Relaxed structures from a DFT study of CHCCHCHCCHC adsorbed on Ru(10-11)

They can include metastable forms and reference structures, such as a clean host or a free molecule. Learned potentials proposed many of the starting structures, and made any amorphous part.

A slab (C7H4Ru56), relaxed in rev-vdW-DF2 with the first 28 atoms held:
67
Lattice="9.7555 0 0 -4.8777 9.4871 0 0 0 22.5" pbc="T T F"
Ru 3.493 0 6
Ru 8.371 1.355 6
Ru 3.493 2.711 6
Ru -1.385 4.066 6
Ru 3.493 5.421 6
Ru -1.385 6.777 6
Ru 3.493 8.132 6
Ru 0.866 0 6.343
Ru 5.743 1.355 6.343
Ru 0.866 2.711 6.343
Ru 5.744 4.066 6.343
Ru 0.866 5.421 6.343
Ru 5.744 6.777 6.343
Ru 0.866 8.132 6.343
Ru 7.241 0 8.058
Ru 2.363 1.355 8.058
Ru 7.241 2.711 8.058
Ru 2.363 4.066 8.058
Ru -2.515 5.421 8.058
Ru 2.363 6.777 8.058
Ru -2.515 8.132 8.058
Ru 4.614 0 8.401
Ru -0.264 1.355 8.401
Ru 4.614 2.711 8.401
Ru -0.264 4.066 8.401
Ru 4.614 5.421 8.401
Ru -0.264 6.777 8.401
Ru 4.614 8.132 8.401
Ru 1.23 5.421 10.144
Ru 6.103 6.783 10.116
Ru -3.62 9.481 10.108
Ru 6.117 1.355 10.151
Ru 1.243 2.711 10.151
Ru 6.101 4.076 10.178
Ru 1.209 8.138 10.16
Ru -1.407 5.438 10.447
Ru 3.496 1.377 10.486
Ru 8.341 2.706 10.467
Ru 3.473 4.072 10.498
Ru 3.478 6.772 10.497
Ru -1.393 8.142 10.5
Ru 3.474 9.481 10.474
Ru 5.03 0.01 12.143
Ru 0.154 1.29 12.119
Ru 0.11 4.095 12.132
Ru 0.117 6.784 12.14
Ru 5.008 8.145 12.129
Ru 5.025 2.698 12.195
Ru 4.986 5.401 12.241
Ru -2.566 6.784 12.399
Ru 2.352 8.144 12.434
Ru -2.51 9.438 12.42
Ru 7.295 1.312 12.533
Ru 7.283 4.126 12.488
Ru 2.332 5.537 12.5
Ru 2.336 2.685 12.593
C 0.517 2.617 13.542
C 4.379 4.04 13.758
C 2.979 4.198 13.925
C 7.822 2.738 13.992
C -0.557 3.205 14.247
C 5.317 3.122 14.335
C 6.731 3.536 14.489
H 2.513 4.281 14.919
H 4.933 2.312 14.975
H -0.393 3.918 15.07
H 6.942 4.339 15.214

A slab (C7H4Ru56), relaxed in rev-vdW-DF2 with the first 28 atoms held:
67
Lattice="9.7555 0 0 -4.8777 9.4871 0 0 0 22.5" pbc="T T F"
Ru 3.493 0 6
Ru 8.371 1.355 6
Ru 3.493 2.711 6
Ru -1.385 4.066 6
Ru 3.493 5.421 6
Ru -1.385 6.777 6
Ru 3.493 8.132 6
Ru 0.866 0 6.343
Ru 5.743 1.355 6.343
Ru 0.866 2.711 6.343
Ru 5.744 4.066 6.343
Ru 0.866 5.421 6.343
Ru 5.744 6.777 6.343
Ru 0.866 8.132 6.343
Ru 7.241 0 8.058
Ru 2.363 1.355 8.058
Ru 7.241 2.711 8.058
Ru 2.363 4.066 8.058
Ru -2.515 5.421 8.058
Ru 2.363 6.777 8.058
Ru -2.515 8.132 8.058
Ru 4.614 0 8.401
Ru -0.264 1.355 8.401
Ru 4.614 2.711 8.401
Ru -0.264 4.066 8.401
Ru 4.614 5.421 8.401
Ru -0.264 6.777 8.401
Ru 4.614 8.132 8.401
Ru 6.115 1.35 10.149
Ru 1.226 2.708 10.138
Ru 6.1 4.082 10.147
Ru 1.217 5.433 10.139
Ru 1.238 8.131 10.115
Ru 1.212 0.009 10.152
Ru 6.088 6.777 10.159
Ru 3.48 9.465 10.449
Ru 3.469 1.356 10.453
Ru 8.332 2.716 10.486
Ru 3.473 4.072 10.476
Ru -1.403 5.426 10.486
Ru 3.467 6.773 10.496
Ru -1.422 8.142 10.489
Ru 5.011 5.445 12.146
Ru 0.135 6.786 12.124
Ru 5.019 8.147 12.145
Ru 0.09 1.328 12.199
Ru 4.967 2.74 12.158
Ru 0.155 4.097 12.157
Ru 0.129 9.45 12.165
Ru 2.357 5.479 12.42
Ru -2.543 6.792 12.427
Ru 2.327 8.153 12.418
Ru 7.214 1.338 12.548
Ru 2.349 2.72 12.485
Ru -2.479 9.446 12.504
Ru 7.258 4.139 12.597
C 3.87 1.253 13.315
C -0.806 2.708 13.642
C 0.646 2.708 13.765
C 6.046 2.221 14.018
C 4.631 2.038 14.252
C -1.626 3.483 14.551
C 6.732 3.322 14.665
H 1.051 2.759 14.79
H 4.138 2.63 15.039
H -1.119 4.225 15.178
H 6.187 3.962 15.37

A slab (C7H4Ru56), relaxed in rev-vdW-DF2 with the first 28 atoms held:
67
Lattice="9.7555 0 0 -4.8777 9.4871 0 0 0 22.5" pbc="T T F"
Ru 3.493 0 6
Ru 8.371 1.355 6
Ru 3.493 2.711 6
Ru -1.385 4.066 6
Ru 3.493 5.421 6
Ru -1.385 6.777 6
Ru 3.493 8.132 6
Ru 0.866 0 6.343
Ru 5.743 1.355 6.343
Ru 0.866 2.711 6.343
Ru 5.744 4.066 6.343
Ru 0.866 5.421 6.343
Ru 5.744 6.777 6.343
Ru 0.866 8.132 6.343
Ru 7.241 0 8.058
Ru 2.363 1.355 8.058
Ru 7.241 2.711 8.058
Ru 2.363 4.066 8.058
Ru -2.515 5.421 8.058
Ru 2.363 6.777 8.058
Ru -2.515 8.132 8.058
Ru 4.614 0 8.401
Ru -0.264 1.355 8.401
Ru 4.614 2.711 8.401
Ru -0.264 4.066 8.401
Ru 4.614 5.421 8.401
Ru -0.264 6.777 8.401
Ru 4.614 8.132 8.401
Ru 1.222 2.717 10.146
Ru 6.079 4.067 10.144
Ru 6.128 6.775 10.111
Ru 1.233 8.137 10.14
Ru 1.239 0.005 10.156
Ru 6.099 1.353 10.179
Ru 1.218 5.422 10.171
Ru 8.344 0.01 10.465
Ru 3.478 1.351 10.498
Ru 8.332 2.719 10.465
Ru 3.474 4.059 10.481
Ru -1.397 5.426 10.494
Ru 3.474 6.762 10.464
Ru -1.383 8.146 10.472
Ru 0.117 1.41 12.147
Ru 0.117 4.048 12.13
Ru 4.989 5.432 12.127
Ru 5.04 8.08 12.135
Ru 4.97 0.013 12.218
Ru 4.976 2.745 12.156
Ru 0.099 6.738 12.171
Ru 2.356 2.772 12.425
Ru 7.195 4.09 12.411
Ru -2.542 6.726 12.411
Ru 2.342 0.018 12.529
Ru 7.239 1.438 12.514
Ru 2.34 5.423 12.488
Ru 2.482 8.115 12.546
C -4.313 9.445 13.542
C 0.807 8.106 13.739
C 1.339 6.789 13.89
C 7.888 0.082 13.981
C 9.244 0.562 14.245
C 0.591 9.367 14.402
C 6.702 0.641 14.58
H 1.439 6.345 14.891
H 4.599 0.074 15.036
H -0.345 1.27 15.07
H 6.743 1.426 15.345

A slab (C7H4Ru56), relaxed in rev-vdW-DF2 with the first 28 atoms held:
67
Lattice="9.7555 0 0 -4.8777 9.4871 0 0 0 22.5" pbc="T T F"
Ru 3.493 0 6
Ru 8.371 1.355 6
Ru 3.493 2.711 6
Ru -1.385 4.066 6
Ru 3.493 5.421 6
Ru -1.385 6.777 6
Ru 3.493 8.132 6
Ru 0.866 0 6.343
Ru 5.743 1.355 6.343
Ru 0.866 2.711 6.343
Ru 5.744 4.066 6.343
Ru 0.866 5.421 6.343
Ru 5.744 6.777 6.343
Ru 0.866 8.132 6.343
Ru 7.241 0 8.058
Ru 2.363 1.355 8.058
Ru 7.241 2.711 8.058
Ru 2.363 4.066 8.058
Ru -2.515 5.421 8.058
Ru 2.363 6.777 8.058
Ru -2.515 8.132 8.058
Ru 4.614 0 8.401
Ru -0.264 1.355 8.401
Ru 4.614 2.711 8.401
Ru -0.264 4.066 8.401
Ru 4.614 5.421 8.401
Ru -0.264 6.777 8.401
Ru 4.614 8.132 8.401
Ru 1.222 0.005 10.142
Ru 6.09 1.357 10.147
Ru 1.208 2.715 10.143
Ru 6.11 4.06 10.098
Ru 1.252 8.15 10.127
Ru 1.233 5.43 10.171
Ru 6.116 6.777 10.155
Ru 8.357 0.018 10.474
Ru 3.466 1.365 10.494
Ru 8.354 2.723 10.504
Ru 3.457 4.071 10.479
Ru -1.412 5.414 10.473
Ru 3.464 6.784 10.491
Ru -1.409 8.127 10.479
Ru 0.129 1.359 12.138
Ru 5.008 2.712 12.127
Ru 5.015 5.378 12.128
Ru 0.122 6.798 12.109
Ru 0.141 9.485 12.139
Ru 0.114 4.076 12.181
Ru 5.015 8.176 12.178
Ru 2.367 0.037 12.425
Ru 7.21 1.359 12.427
Ru 2.352 2.679 12.412
Ru 7.232 4.015 12.474
Ru 2.347 8.201 12.529
Ru 2.439 5.364 12.578
Ru -2.511 6.773 12.616
C 5.375 6.704 13.573
C -0.115 5.645 13.742
C -1.483 5.246 13.839
C 2.921 6.921 14.001
C 4.313 7.387 14.235
C 1.026 5.26 14.541
H -1.892 4.908 14.814
C 2.294 5.89 14.756
H 4.493 8.089 15.058
H 0.879 4.363 15.16
H 2.922 5.394 15.508

A slab (C7H4Ru56), relaxed in rev-vdW-DF2 with the first 28 atoms held:
67
Lattice="9.7555 0 0 -4.8777 9.4871 0 0 0 22.5" pbc="T T F"
Ru 3.493 0 6
Ru 8.371 1.355 6
Ru 3.493 2.711 6
Ru -1.385 4.066 6
Ru 3.493 5.421 6
Ru -1.385 6.777 6
Ru 3.493 8.132 6
Ru 0.866 0 6.343
Ru 5.743 1.355 6.343
Ru 0.866 2.711 6.343
Ru 5.744 4.066 6.343
Ru 0.866 5.421 6.343
Ru 5.744 6.777 6.343
Ru 0.866 8.132 6.343
Ru 7.241 0 8.058
Ru 2.363 1.355 8.058
Ru 7.241 2.711 8.058
Ru 2.363 4.066 8.058
Ru -2.515 5.421 8.058
Ru 2.363 6.777 8.058
Ru -2.515 8.132 8.058
Ru 4.614 0 8.401
Ru -0.264 1.355 8.401
Ru 4.614 2.711 8.401
Ru -0.264 4.066 8.401
Ru 4.614 5.421 8.401
Ru -0.264 6.777 8.401
Ru 4.614 8.132 8.401
Ru 6.098 1.362 10.144
Ru 1.231 2.717 10.132
Ru 6.098 4.079 10.139
Ru 1.23 8.145 10.133
Ru 1.222 5.426 10.176
Ru 6.11 6.775 10.152
Ru -3.656 9.476 10.169
Ru 8.346 -0.001 10.47
Ru 3.473 1.335 10.466
Ru -1.365 2.742 10.495
Ru 3.457 4.092 10.461
Ru -1.397 5.424 10.503
Ru 3.463 6.787 10.474
Ru -1.379 8.109 10.458
Ru 4.973 0.014 12.136
Ru 5.02 2.718 12.114
Ru 4.991 5.423 12.119
Ru 4.996 8.091 12.141
Ru 0.118 1.356 12.156
Ru 0.176 6.801 12.207
Ru 0.126 4.067 12.27
Ru 7.213 1.357 12.401
Ru 2.373 8.208 12.423
Ru 2.45 2.713 12.45
Ru 7.188 3.987 12.481
Ru 2.443 5.443 12.514
Ru -2.558 6.855 12.497
Ru -2.545 9.469 12.535
C 1.403 1.387 13.685
C -0.647 5.572 13.675
C -2.029 5.4 13.889
C 1.254 3.81 13.996
C 0.498 6.09 14.378
C 1.697 2.534 14.498
C 1.593 5.133 14.508
H -2.486 5.391 14.889
H 0.427 6.944 15.06
H 2.328 5.265 15.313
H 2.348 2.473 15.382
